Relaxed surfaces of TiV7O16 (Pm)

Miller indices refer to the conventional cell with roughly a = 12.1 Å, b = 3.7 Å, c = 6.4 Å, beta = 107.0°. A slab's termination, or an adsorbate's site, needn't be the most stable one. Unless it was free, the lattice is the bulk crystal's, which may come from another functional.

A (110) slab (48 O, 3 Ti and 21 V atoms, net moment 21 μB), relaxed in r2SCAN with the first 24 atoms held:
72
Lattice="6.3672 0 0 2.9914 12.0482 0 0 0 24.4236" pbc="T T F"
O 2.362 5.74 10.913
O 7.032 11.793 10.923
O 1.448 0.898 11.301
O 6.094 6.892 11.291
V 3.543 1.526 11.506
V 1.881 7.48 11.483
O 5.062 2.212 11.731
O 3.4 8.2 11.719
V 6.873 2.647 11.874
V 5.197 8.647 11.865
O 2.531 3.093 12.02
O 7.214 9.062 12.002
O 6.796 4.29 12.411
O 5.127 10.311 12.411
V 2.513 4.768 12.568
Ti 7.168 10.773 12.562
O 4.281 5.171 12.7
O 9.013 11.202 12.703
V 5.813 5.904 12.94
V 4.141 11.955 12.949
O 3.227 0.513 13.148
O 7.924 6.473 13.127
O 0.625 1.62 13.51
O 5.31 7.632 13.506
O 3.936 1.092 7.328
O 2.25 7.058 7.362
O 1.448 2.064 7.846
O 5.209 3.427 7.941
O 6.109 8.037 7.861
O 3.522 9.414 7.937
V 3.411 2.581 7.995
V 8.12 8.564 8.002
O 2.457 4.274 8.086
O 7.148 10.274 8.114
V 6.834 3.641 8.383
V 5.135 9.653 8.409
O 6.812 5.492 8.916
V 2.416 5.935 8.924
O 5.148 11.525 8.89
Ti 7.023 11.955 8.901
O 5.942 0.31 9.091
O 4.282 6.348 9.1
V 5.81 6.953 9.335
V 1.066 0.995 9.378
O 3.274 1.774 9.623
O 7.952 7.774 9.628
O 6.949 2.809 9.976
O 5.264 8.817 9.985
O 2.399 4.585 14.456
O 7.13 10.621 14.451
O 6.076 5.595 14.79
O 4.383 11.66 14.806
V 3.53 0.455 15.124
V 1.82 6.438 15.121
O 5.063 1.067 15.336
O 3.345 7.088 15.301
V 0.561 1.449 15.517
O 2.539 1.907 15.515
O 7.173 7.894 15.516
V 5.206 7.461 15.551
V 2.483 3.76 16.029
Ti 7.145 9.806 16.041
O 6.915 3.155 16.322
O 5.169 9.18 16.286
V 5.844 4.765 16.391
V 4.129 10.839 16.422
O 4.096 3.981 16.567
O 1.561 5.426 16.578
O 2.485 9.992 16.56
O 6.246 11.424 16.605
O 5.352 6.413 16.977
O 0.727 0.339 17.059

A (001) slab (32 O, 2 Ti and 14 V atoms, net moment 14 μB), relaxed in r2SCAN with the first 20 atoms held:
48
Lattice="3.7497 0 0 0 11.9371 0 0 0 25.285" pbc="T T F"
V 1.875 5.855 11.347
V 0 3.502 11.399
O 1.875 3.969 11.379
V 1.875 9.442 11.395
O 0 9.924 11.378
V 0 11.802 11.371
O 0 5.527 11.737
O 0 1.802 11.828
O 1.875 7.763 11.81
O 1.875 11.474 11.778
O 0 3.653 13.457
O 1.875 5.878 13.542
O 1.875 9.564 13.47
O 0 11.776 13.543
O 1.875 1.435 13.922
Ti 0 1.913 13.922
O 0 7.435 13.922
V 0 5.542 13.979
V 1.875 7.869 13.952
V 1.875 11.433 13.975
O 0 1.884 7.311
O 1.875 7.714 7.401
O 0 5.513 7.518
O 0 9.951 7.497
O 1.875 11.552 7.521
O 1.875 3.983 7.572
Ti 0 0.021 7.843
V 0 3.549 7.875
V 1.875 6.003 7.866
V 1.875 9.497 7.86
O 0 3.406 9.53
O 1.875 9.372 9.521
O 0 0.162 9.622
O 1.875 6.107 9.583
O 0 5.221 15.684
O 1.875 11.186 15.67
O 0 2.029 15.846
O 1.875 7.982 15.817
V 0 1.804 17.498
V 0 5.339 17.455
V 1.875 7.745 17.473
V 1.875 11.316 17.463
O 1.875 5.823 17.623
O 0 11.819 17.642
O 1.875 1.379 17.947
O 0 7.322 17.921
O 0 3.72 18.013
O 1.875 9.707 17.988

A (100) slab (16 O, 1 Ti and 7 V atoms, net moment 7 μB), relaxed in r2SCAN with the first 10 atoms held:
24
Lattice="3.7497 0 0 0 6.3672 0 0 0 27.4084" pbc="T T F"
V 0 1.881 11.352
O 0 3.4 12.109
O 1.875 5.31 12.126
V 0 5.197 12.579
O 0 0.847 13.017
O 0 5.127 14.331
Ti 0 0.8 14.817
O 1.875 0.665 15.276
O 0 2.646 15.269
V 0 4.141 16.06
O 1.875 2.286 7.655
V 1.875 2.804 9.128
O 1.875 4.665 9.229
O 0 2.643 9.581
V 1.875 5.899 10.407
O 1.875 1.521 10.717
O 0 6.153 10.716
O 1.875 4.473 16.682
O 0 6.172 16.683
V 1.875 0.089 17.044
O 0 3.36 17.792
O 1.875 1.321 18.193
V 1.875 3.211 18.288
O 1.875 3.791 19.74

A (40-1) slab (64 O, 4 Ti and 28 V atoms, net moment 28 μB), relaxed in r2SCAN with the first 40 atoms held:
96
Lattice="3.7497 0 0 0 24.8836 0 0 0 25.6275" pbc="T T F"
Ti 0 1.432 10.798
V 1.875 13.843 10.792
O 0 9.918 11.001
O 1.875 22.316 10.988
V 1.875 10.363 11.248
O 1.875 12.078 11.229
V 0 22.778 11.232
O 0 24.469 11.246
V 0 7.721 11.442
O 1.875 18.471 11.423
V 1.875 20.151 11.365
O 0 6.023 11.469
O 0 20.64 11.62
O 1.875 8.213 11.688
V 1.875 16.652 11.85
V 0 4.212 11.878
O 1.875 4.32 12.333
O 0 16.761 12.319
O 0 2.22 12.418
O 1.875 14.638 12.364
O 1.875 10.272 13.21
O 0 22.698 13.221
O 0 8.136 13.289
O 1.875 20.572 13.258
V 1.875 8.19 13.722
Ti 0 20.663 13.728
O 0 4.265 13.93
O 1.875 16.663 13.918
V 1.875 4.71 14.178
O 1.875 6.425 14.158
V 0 17.125 14.161
O 0 18.816 14.176
V 1.875 14.498 14.295
O 0 0.37 14.398
V 0 2.067 14.372
O 1.875 12.818 14.353
O 0 14.987 14.55
O 1.875 2.56 14.618
V 1.875 10.999 14.78
V 0 23.442 14.808
O 0 9.103 7.398
O 1.875 21.478 7.381
O 1.875 7.025 7.461
O 0 19.44 7.541
Ti 0 7.147 7.859
O 0 15.325 7.95
V 1.875 19.495 7.852
O 1.875 2.87 7.973
O 0 5.063 7.997
O 1.875 17.56 8.102
O 0 11.723 8.336
O 1.875 24.159 8.297
V 0 3.453 8.363
V 1.875 15.908 8.374
V 1.875 0.94 8.543
O 0 1.356 8.641
V 0 13.413 8.587
O 1.875 13.796 8.691
V 1.875 22.26 8.835
V 0 9.89 8.865
O 1.875 10.024 9.37
O 0 22.445 9.363
O 0 7.824 9.512
O 1.875 20.294 9.478
O 0 3.459 10.193
O 1.875 15.887 10.195
O 1.875 1.289 10.366
O 0 13.747 10.363
O 0 11.145 15.228
O 1.875 23.579 15.23
O 1.875 8.991 15.359
O 0 21.448 15.388
O 1.875 4.592 16.083
O 0 17.016 16.085
O 1.875 14.843 16.217
O 0 2.441 16.254
V 1.875 2.589 16.749
Ti 0 15.049 16.742
O 1.875 11.034 16.903
O 0 23.554 16.895
V 0 11.443 17.017
V 1.875 23.925 17.004
V 1.875 8.944 17.192
O 1.875 0.728 17.266
V 0 21.419 17.278
O 1.875 7.28 17.425
O 0 13.09 17.352
O 0 19.776 17.492
O 0 9.507 17.63
V 1.875 5.37 17.697
V 0 17.757 17.729
O 1.875 22.041 17.672
O 0 5.424 18.02
O 1.875 17.919 18.01
O 1.875 3.393 18.191
O 0 15.94 18.256

A (50-1) slab (80 O, 5 Ti and 35 V atoms, net moment 35 μB), relaxed in r2SCAN with the first 46 atoms held:
120
Lattice="3.7497 0 0 0 30.6769 0 0 0 26.4852" pbc="T T F"
O 1.875 4.279 11.071
O 0 28.907 11.214
O 0 24.985 11.308
V 1.875 2.157 11.381
V 0 26.677 11.444
V 0 23.143 11.543
V 1.875 29.327 11.504
O 1.875 0.359 11.648
O 1.875 27.144 11.736
O 0 21.109 11.89
O 1.875 23.208 12.006
O 1.875 14.527 12.103
O 0 16.647 12.268
O 1.875 10.573 12.386
O 1.875 6.704 12.452
V 1.875 8.382 12.554
Ti 0 14.572 12.579
V 1.875 4.852 12.703
V 0 11.009 12.673
O 0 12.691 12.849
O 0 8.844 12.855
O 1.875 2.798 13.023
O 0 4.915 13.18
O 0 26.915 13.323
O 1.875 29.049 13.447
O 0 23 13.591
O 0 19.078 13.685
V 0 20.77 13.821
V 1.875 26.927 13.758
V 0 17.236 13.92
V 1.875 23.42 13.88
O 1.875 25.128 14.024
O 1.875 21.237 14.113
O 0 15.202 14.267
O 1.875 17.301 14.382
O 1.875 8.62 14.479
O 0 10.74 14.645
O 1.875 0.797 14.828
O 1.875 4.666 14.762
V 1.875 2.475 14.931
V 0 5.102 15.049
Ti 0 8.665 14.955
V 1.875 29.622 15.079
O 0 2.937 15.232
O 0 6.784 15.225
O 1.875 27.568 15.399
O 1.875 18.565 7.36
O 1.875 26.357 7.414
O 1.875 22.139 7.5
O 0 28.441 7.55
O 0 24.339 7.742
Ti 0 26.451 7.823
V 1.875 20.166 7.88
V 0 22.701 7.942
O 0 20.581 8.044
O 1.875 15.009 8.187
V 1.875 16.674 8.239
O 0 16.989 8.527
O 0 0.297 8.741
O 0 3.928 8.738
O 0 8.044 8.659
O 1.875 10.094 8.718
V 1.875 8.073 8.986
O 1.875 6.139 9.102
V 0 29.09 9.085
V 0 1.955 9.157
V 1.875 4.466 9.21
O 1.875 2.343 9.322
O 0 26.964 9.528
O 1.875 29.173 9.603
O 1.875 20.309 9.737
O 0 22.543 9.784
O 1.875 12.665 9.975
V 1.875 14.306 10.13
O 1.875 16.692 10.12
Ti 0 20.525 10.216
V 1.875 10.695 10.255
O 0 14.829 10.441
V 0 17.046 10.42
O 1.875 8.696 10.68
O 0 18.695 10.682
O 0 10.838 10.785
O 0 2.11 10.958
O 0 29.727 15.531
O 0 20.993 15.725
O 1.875 23.131 15.77
O 0 13.111 15.877
O 0 17.052 16.015
V 0 14.772 16.1
V 1.875 21.117 16.218
V 0 11.337 16.269
V 1.875 17.529 16.305
O 1.875 15.163 16.374
O 1.875 19.181 16.488
O 0 9.294 16.679
O 1.875 11.487 16.731
O 1.875 2.635 16.877
O 0 4.812 16.953
O 1.875 29.445 17.173
O 1.875 25.667 17.33
V 1.875 27.347 17.259
V 0 29.851 17.34
Ti 0 2.799 17.421
V 1.875 23.752 17.455
O 1.875 21.743 17.748
O 0 27.863 17.747
O 0 0.778 17.838
O 0 23.778 17.78
O 0 14.909 17.989
V 1.875 15.203 18.249
O 1.875 16.872 18.269
O 0 11.262 18.352
V 1.875 11.659 18.548
O 0 7.46 18.63
V 0 9.114 18.562
V 0 5.407 18.66
O 0 3.544 19.01
O 1.875 5.545 18.95
O 1.875 9.702 19.02
O 1.875 13.27 19.058

A (30-1) slab (48 O, 3 Ti and 21 V atoms, net moment 21 μB), relaxed in r2SCAN with the first 30 atoms held:
72
Lattice="3.7497 0 0 0 19.4524 0 0 0 26.3109" pbc="T T F"
V 1.875 19.17 11.006
O 0 6.203 11.101
O 0 12.208 11.098
O 1.875 4.112 11.465
O 1.875 10.112 11.455
V 0 16.586 11.596
O 1.875 17.111 11.765
Ti 0 10.273 11.906
O 0 14.912 11.877
O 0 8.515 12.627
V 0 13.183 12.555
O 1.875 6.347 12.696
V 0 6.841 12.867
O 1.875 13.359 12.988
O 1.875 19.375 12.958
V 1.875 4.264 13.395
O 0 11.295 13.389
O 0 17.276 13.359
O 0 4.786 13.573
O 1.875 2.612 13.705
V 1.875 17.393 13.778
V 1.875 0.878 14.401
O 1.875 15.715 14.476
O 0 13.545 14.576
O 0 1.056 14.848
O 0 7.061 14.846
V 1.875 14.023 14.754
O 1.875 4.965 15.203
O 1.875 18.417 15.213
V 0 11.439 15.343
O 0 17.265 7.387
O 1.875 15.238 7.744
O 1.875 2.537 7.886
O 0 0.453 8.031
V 0 2.152 7.965
Ti 0 15.428 8.124
O 0 13.442 8.633
V 0 18.221 8.761
O 1.875 11.295 8.919
O 1.875 5.047 9.246
V 0 11.91 9.239
O 1.875 18.425 9.213
O 0 2.979 9.616
V 1.875 9.472 9.729
O 0 16.343 9.671
O 1.875 7.781 9.778
O 0 9.892 9.779
V 1.875 3.145 9.975
V 1.875 6.013 10.587
O 1.875 1.371 10.672
O 0 18.655 10.835
O 1.875 11.959 15.452
Ti 0 5.082 15.749
O 0 9.793 15.67
V 0 7.929 16.329
O 1.875 1.221 16.487
V 0 1.618 16.558
O 0 3.32 16.631
O 1.875 8.218 16.715
O 1.875 14.244 16.656
O 0 6.175 17.111
O 0 12.203 17.099
V 1.875 18.665 17.074
O 0 19.283 17.438
V 1.875 12.454 17.561
O 1.875 17.057 17.564
V 1.875 15.253 18.148
V 1.875 9.013 18.337
O 1.875 10.668 18.258
O 0 8.59 18.454
O 0 15.352 18.463
O 1.875 13.374 18.932

A (20-1) slab (48 O, 3 Ti and 21 V atoms, net moment 21 μB), relaxed in r2SCAN with the first 24 atoms held:
72
Lattice="3.7497 0 0 0 14.7879 0 0 0 28.3312" pbc="T T F"
V 1.875 5.846 12.28
O 0 6.397 12.321
V 0 13.281 12.347
O 1.875 13.831 12.377
O 1.875 1.537 12.958
O 1.875 4.327 12.999
O 0 8.92 12.975
O 0 11.733 13.043
O 1.875 6.983 13.852
O 0 14.395 13.878
V 1.875 2.826 14.112
V 0 10.232 14.137
Ti 0 7.253 14.247
V 1.875 14.615 14.253
O 0 3.111 14.499
O 1.875 10.512 14.511
O 1.875 1.181 15.382
O 0 5.735 15.39
O 0 8.618 15.422
O 1.875 13.168 15.354
O 1.875 3.655 16.006
V 0 4.176 16.047
O 0 11.094 16
V 1.875 11.602 16.051
O 0 10.163 7.329
O 1.875 2.837 7.408
V 1.875 9.822 7.493
V 0 2.498 7.567
O 0 0.858 8.029
O 1.875 8.182 7.953
O 1.875 5.507 8.13
O 0 12.945 8.085
O 1.875 11.045 8.9
O 0 3.661 8.995
V 1.875 6.813 9.162
V 0 14.229 9.174
V 1.875 3.904 9.294
Ti 0 11.356 9.252
O 0 7.103 9.561
O 1.875 14.499 9.554
O 1.875 2.366 10.393
O 0 9.755 10.399
O 1.875 5.185 10.536
O 0 12.603 10.517
O 0 0.314 11.075
V 1.875 0.845 11.117
O 1.875 7.701 11.07
V 0 8.235 11.101
V 1.875 1.809 17.222
O 0 2.351 17.236
V 0 9.228 17.286
O 1.875 9.777 17.293
O 1.875 12.307 17.839
O 0 4.875 17.861
O 1.875 0.306 17.95
O 0 7.718 18
O 1.875 2.931 18.811
O 0 10.391 18.812
V 0 6.115 19.119
V 1.875 13.549 19.077
Ti 0 3.266 19.191
V 1.875 10.651 19.201
O 1.875 6.423 19.366
O 0 13.878 19.413
O 1.875 11.953 20.24
O 0 4.624 20.294
O 1.875 9.264 20.376
O 0 1.763 20.464
V 1.875 7.607 20.784
V 0 0.156 20.866
O 0 7.276 20.936
O 1.875 14.526 21.063

A (010) slab (48 O, 3 Ti and 21 V atoms, net moment 21 μB), relaxed in r2SCAN with the first 24 atoms held:
72
Lattice="6.3672 0 0 2.9914 11.4498 0 0 0 24.0743" pbc="T T F"
O 2.136 0.628 11.1
Ti 4.176 1.115 11.1
O 6.022 1.566 11.1
V 1.15 2.357 11.1
O 3.227 2.996 11.1
O 6.993 4.161 11.1
O 2.362 7.268 11.1
O 6.094 8.48 11.1
V 8.248 9.099 11.1
O 3.4 9.857 11.1
V 5.197 10.326 11.1
O 7.214 10.764 11.1
O 4.041 1.573 12.975
O 1.448 2.786 12.975
V 3.543 3.448 12.975
O 5.062 4.169 12.975
V 6.873 4.627 12.975
O 2.531 5.097 12.975
O 6.796 6.356 12.975
V 2.513 6.859 12.975
O 4.281 7.284 12.975
V 5.813 8.055 12.975
O 7.924 8.654 12.975
O 5.31 9.873 12.975
O 5.886 1.682 7.027
O 7.121 10.746 7.01
O 3.536 9.842 7.095
O 2.112 0.659 7.244
O 3.159 2.864 7.338
O 2.252 7.457 7.318
Ti 4.105 1.202 7.432
V 1.152 2.216 7.45
O 7.033 4.124 7.449
V 8.127 9.087 7.442
O 6.11 8.511 7.471
V 5.156 10.211 7.477
V 6.955 4.582 9.071
O 4.122 1.467 9.202
O 1.376 2.65 9.235
V 3.556 3.452 9.171
O 5.055 4.136 9.205
O 2.516 5.061 9.162
O 6.816 6.462 9.233
V 2.451 6.888 9.177
O 4.273 7.332 9.178
V 5.82 7.975 9.203
O 7.95 8.842 9.243
O 5.263 9.955 9.244
O 3.245 3.117 14.839
O 6.98 4.26 14.845
O 6.121 8.35 14.846
O 2.135 0.719 14.924
Ti 4.074 1.139 14.895
O 5.937 1.629 14.938
V 1.084 2.354 14.887
O 2.407 7.11 14.884
V 8.242 9.124 14.906
O 3.4 9.808 14.902
V 5.228 10.305 14.937
O 7.227 10.782 14.905
V 3.399 3.383 16.644
V 6.795 4.599 16.627
V 2.46 6.941 16.596
V 5.866 8.08 16.645
O 1.452 2.928 16.668
O 7.896 8.574 16.728
O 5.39 9.761 16.719
O 3.934 1.797 16.828
O 5.164 4.192 16.881
O 2.476 5.152 16.989
O 6.798 6.445 17.01
O 4.05 7.375 16.988

A (50-2) slab (80 O, 5 Ti and 35 V atoms, net moment 35 μB), relaxed in r2SCAN with the first 50 atoms held:
120
Lattice="3.7497 0 0 0 33.9649 0 0 0 26.7191" pbc="T T F"
O 1.875 13.982 11.248
O 0 17.916 11.185
O 0 9.128 11.424
V 1.875 18.079 11.588
O 0 27.261 11.643
O 1.875 6.981 11.731
V 0 31.668 11.655
V 0 7.49 11.847
O 1.875 32.207 11.765
O 0 11.975 11.874
V 1.875 21.067 11.883
O 0 30.035 12.119
O 1.875 25.218 12.23
O 0 21.293 12.308
O 1.875 16.488 12.467
O 1.875 0.625 12.701
V 1.875 4.987 12.656
Ti 0 25.427 12.659
O 0 5.526 12.776
O 0 14.342 12.806
V 1.875 14.837 12.93
O 1.875 19.254 12.902
V 0 28.391 12.984
O 1.875 3.38 13.147
O 0 32.547 13.331
O 1.875 28.614 13.394
O 0 23.759 13.57
V 1.875 32.71 13.735
O 0 7.928 13.789
V 0 12.334 13.801
O 1.875 12.874 13.911
O 1.875 21.612 13.878
V 1.875 1.733 14.03
V 0 22.122 13.994
O 0 26.607 14.02
O 0 10.701 14.266
O 1.875 5.884 14.376
O 0 1.959 14.455
O 1.875 31.119 14.613
Ti 0 6.093 14.806
O 1.875 15.256 14.848
V 1.875 19.619 14.802
O 0 20.157 14.922
O 0 28.973 14.952
O 1.875 33.886 15.048
V 0 9.057 15.13
V 1.875 29.468 15.076
O 1.875 18.011 15.293
O 1.875 9.28 15.541
O 0 13.213 15.478
O 1.875 2.651 7.419
O 0 31.861 7.385
V 0 2.281 7.531
O 0 0.594 7.735
O 1.875 29.889 7.97
Ti 0 30.119 8.328
O 0 9.972 8.431
O 1.875 5.226 8.496
V 1.875 9.601 8.528
V 0 32.962 8.644
O 1.875 7.909 8.709
O 0 3.264 9.09
O 0 28.207 9.051
O 1.875 33.218 9.073
V 1.875 3.472 9.422
O 0 12.617 9.539
O 1.875 17.377 9.531
V 0 16.992 9.614
O 1.875 26.115 9.581
V 1.875 6.371 9.704
O 0 15.315 9.849
V 0 26.756 9.83
O 0 31.2 9.763
O 1.875 10.607 10.101
O 0 6.62 10.151
O 1.875 1.787 10.277
Ti 0 10.85 10.487
O 1.875 19.971 10.648
V 1.875 24.391 10.588
O 0 24.811 10.58
O 0 33.617 10.659
V 1.875 0.173 10.767
O 1.875 4.562 10.831
V 0 13.729 10.795
O 1.875 22.727 10.864
O 0 4.401 15.928
V 1.875 13.492 15.898
O 0 22.612 15.88
V 0 26.993 15.994
O 1.875 27.506 16.028
O 1.875 2.308 16.07
V 0 2.728 16.083
O 0 7.307 16.066
V 1.875 16.363 16.24
O 1.875 20.51 16.546
O 0 25.399 16.465
O 0 16.586 16.594
O 1.875 11.838 16.839
V 1.875 0.388 16.866
O 1.875 29.92 16.939
Ti 0 20.734 17.014
V 1.875 10.195 17.089
O 0 1.029 17.171
O 0 9.815 17.218
O 1.875 14.571 17.157
V 0 23.589 17.308
O 1.875 32.799 17.528
O 1.875 23.903 17.602
O 0 27.958 17.637
O 0 19.195 18.105
V 1.875 28.239 18.091
V 0 17.495 18.204
O 1.875 17.109 18.312
O 0 22.002 18.258
V 1.875 31.086 18.297
O 0 31.217 18.599
O 1.875 26.621 18.986
V 1.875 24.933 19.141
O 0 24.569 19.252
O 1.875 29.349 19.319

A (50-1) slab (80 O, 5 Ti and 35 V atoms, net moment 35 μB), relaxed in r2SCAN with the first 46 atoms held:
120
Lattice="3.7497 0 0 0 30.6769 0 0 0 26.4399" pbc="T T F"
O 0 3.691 11.049
O 1.875 24.425 11.232
O 1.875 28.294 11.166
V 1.875 26.103 11.335
Ti 0 1.617 11.359
V 1.875 22.573 11.483
V 0 28.73 11.453
O 0 26.565 11.635
O 0 30.413 11.629
O 1.875 20.519 11.803
O 0 22.637 11.96
O 0 13.959 12.103
O 1.875 16.093 12.227
O 0 10.044 12.371
O 0 6.122 12.465
V 1.875 13.971 12.538
V 0 7.814 12.601
V 0 4.28 12.7
V 1.875 10.464 12.66
O 1.875 12.173 12.804
O 1.875 8.282 12.893
O 0 2.246 13.047
O 1.875 4.345 13.162
O 1.875 26.341 13.26
O 0 28.461 13.425
O 1.875 22.387 13.543
O 1.875 18.518 13.609
V 1.875 20.196 13.711
Ti 0 26.386 13.736
V 0 22.823 13.829
V 1.875 16.666 13.86
O 0 20.658 14.012
O 0 24.506 14.006
O 1.875 14.612 14.18
O 0 16.73 14.337
O 0 8.052 14.479
O 1.875 10.186 14.604
O 0 4.137 14.748
O 0 0.215 14.842
V 1.875 8.064 14.915
V 0 1.907 14.978
V 1.875 4.557 15.037
V 0 29.05 15.076
O 1.875 6.266 15.181
O 1.875 2.375 15.269
O 0 27.016 15.423
O 0 17.979 7.392
O 0 21.586 7.451
O 0 25.744 7.47
O 1.875 27.794 7.5
O 1.875 23.805 7.821
V 1.875 25.769 7.779
V 0 19.596 7.886
V 1.875 22.134 7.933
O 1.875 20.007 8.056
O 0 14.405 8.194
V 0 16.069 8.234
O 1.875 16.369 8.504
O 1.875 7.5 8.552
O 1.875 3.34 8.737
O 0 9.577 8.709
O 1.875 30.398 8.671
O 0 5.516 8.986
Ti 0 7.591 8.966
V 1.875 28.44 9.019
V 1.875 1.353 9.077
O 0 1.77 9.228
V 0 3.877 9.18
O 1.875 26.422 9.474
O 0 28.578 9.56
O 0 19.771 9.697
O 1.875 21.961 9.755
O 0 12.092 9.993
O 0 16.092 10.114
V 0 13.748 10.176
V 1.875 19.917 10.169
V 0 10.177 10.263
V 1.875 16.485 10.396
O 1.875 14.225 10.483
O 1.875 18.149 10.598
O 0 8.104 10.681
O 1.875 10.281 10.766
O 1.875 1.517 10.924
O 1.875 29.149 15.506
O 1.875 20.405 15.653
O 0 22.567 15.736
O 1.875 12.544 15.838
V 1.875 14.211 15.996
O 1.875 16.428 15.988
V 1.875 10.763 16.23
Ti 0 20.58 16.183
O 0 14.549 16.282
V 0 16.938 16.295
O 0 18.572 16.485
O 1.875 8.706 16.625
O 0 10.898 16.721
O 0 2.102 16.886
O 1.875 4.261 16.924
O 0 28.958 17.154
V 0 26.811 17.321
V 1.875 29.325 17.305
V 1.875 2.204 17.394
V 0 23.144 17.45
O 0 25.153 17.38
O 1.875 0.301 17.731
O 1.875 23.274 17.745
O 0 21.288 17.792
O 1.875 27.384 17.779
O 1.875 14.24 17.978
Ti 0 14.552 18.177
O 0 16.286 18.154
V 1.875 8.494 18.442
O 1.875 10.601 18.378
O 1.875 6.815 18.522
V 0 11 18.54
V 1.875 4.883 18.604
O 1.875 2.868 18.907
O 0 4.907 18.932
O 0 9.007 18.941
O 0 12.578 19.097

A (10-1) slab (32 O, 2 Ti and 14 V atoms, net moment 14 μB), relaxed in r2SCAN with the first 24 atoms held:
48
Lattice="3.7497 0 0 0 11.8342 0 0 0 28.409" pbc="T T F"
O 0 2.596 11.594
V 0 7.653 11.662
V 1.875 2.953 11.844
O 1.875 7.163 11.842
O 0 11.663 11.944
O 1.875 4.653 12.306
O 0 9.077 13.054
O 1.875 2.096 13.447
O 0 6.51 13.51
V 0 10.754 13.564
V 1.875 5.993 13.703
O 1.875 11.164 13.787
V 1.875 0.962 14.734
O 1.875 7.681 14.658
O 0 0.48 14.899
Ti 0 8.091 14.905
O 1.875 4.911 14.989
O 0 9.821 15.405
O 1.875 2.358 16.115
V 1.875 4.01 16.626
O 0 7.187 16.577
O 1.875 11.683 16.625
V 0 11.17 16.826
O 0 4.431 16.86
O 0 8.362 7.557
V 1.875 7.971 7.84
O 1.875 9.79 8.461
O 1.875 6.561 8.791
Ti 0 9.904 8.923
O 0 11.719 9.246
O 1.875 4.01 9.972
V 1.875 5.586 10.405
O 0 8.921 10.425
O 1.875 1.355 10.639
O 0 6.067 10.645
V 0 0.921 10.693
O 0 0.927 17.83
V 0 6.054 17.798
O 1.875 5.58 17.932
O 0 9.908 18
V 1.875 1.378 18.051
O 1.875 2.966 18.462
O 0 7.236 19.302
V 0 8.926 19.499
O 1.875 0.37 19.697
O 1.875 9.219 19.737
V 1.875 10.817 20.647
O 0 10.275 20.974

A (40-1) slab (64 O, 4 Ti and 28 V atoms, net moment 28 μB), relaxed in r2SCAN with the first 32 atoms held:
96
Lattice="3.7497 0 0 0 24.8836 0 0 0 26.3026" pbc="T T F"
O 0 11.108 11.234
O 1.875 23.551 11.247
O 1.875 8.985 11.279
O 0 21.45 11.333
O 1.875 4.619 12.124
O 0 17.045 12.135
O 0 2.483 12.204
O 1.875 14.919 12.173
V 1.875 2.537 12.636
Ti 0 15.01 12.643
O 1.875 11.01 12.833
O 0 23.495 12.845
O 1.875 0.772 13.073
V 0 11.472 13.076
O 0 13.163 13.091
V 1.875 23.941 13.093
V 1.875 8.845 13.21
O 1.875 7.165 13.268
O 0 19.6 13.313
V 0 21.298 13.287
O 0 9.334 13.465
O 1.875 21.791 13.533
V 1.875 5.346 13.695
V 0 17.789 13.723
O 1.875 3.332 14.209
O 0 5.454 14.164
O 1.875 17.898 14.177
O 0 15.797 14.263
O 1.875 9.266 15.103
O 0 11.392 15.065
O 0 21.714 15.134
O 1.875 23.85 15.054
O 0 5.615 7.03
O 1.875 18.076 6.983
V 0 7.269 7.464
O 1.875 7.678 7.492
V 1.875 19.719 7.456
O 0 20.144 7.505
V 0 4.094 8.216
V 1.875 16.582 8.195
O 1.875 14.901 8.326
O 0 2.42 8.358
O 1.875 4.398 8.438
O 0 16.912 8.452
O 0 8.108 9.175
O 1.875 10.251 9.225
O 1.875 20.549 9.184
O 0 22.726 9.23
V 1.875 8.317 9.588
Ti 0 20.845 9.617
O 0 4.402 10.061
O 1.875 16.869 10.053
O 1.875 6.509 10.218
O 0 0.392 10.344
V 0 2.059 10.334
V 1.875 4.867 10.276
O 1.875 12.838 10.283
V 1.875 14.491 10.258
V 0 17.332 10.282
O 0 18.973 10.293
O 0 14.985 10.523
O 1.875 2.538 10.594
V 1.875 10.962 10.731
V 0 23.435 10.78
Ti 0 9.387 15.573
V 1.875 21.855 15.604
O 1.875 5.357 15.794
O 0 17.881 15.795
V 1.875 3.069 16.048
V 1.875 18.338 16.035
O 1.875 19.998 16.046
O 1.875 1.429 16.113
V 0 5.853 16.061
O 0 7.517 16.058
O 0 13.806 16.127
V 0 15.44 16.097
O 0 3.496 16.278
O 1.875 15.922 16.295
V 1.875 24.503 16.734
V 0 11.926 16.767
O 1.875 12.228 17.129
O 1.875 22.577 17.11
O 0 10.176 17.197
O 0 24.714 17.16
O 1.875 3.453 17.946
O 0 15.949 17.907
O 0 5.502 17.951
O 1.875 17.942 17.981
V 1.875 16.263 18.133
Ti 0 3.761 18.167
O 0 12.674 18.747
V 1.875 13.097 18.825
O 1.875 0.142 18.888
V 0 0.552 18.917
O 1.875 14.732 19.316
O 0 2.183 19.394
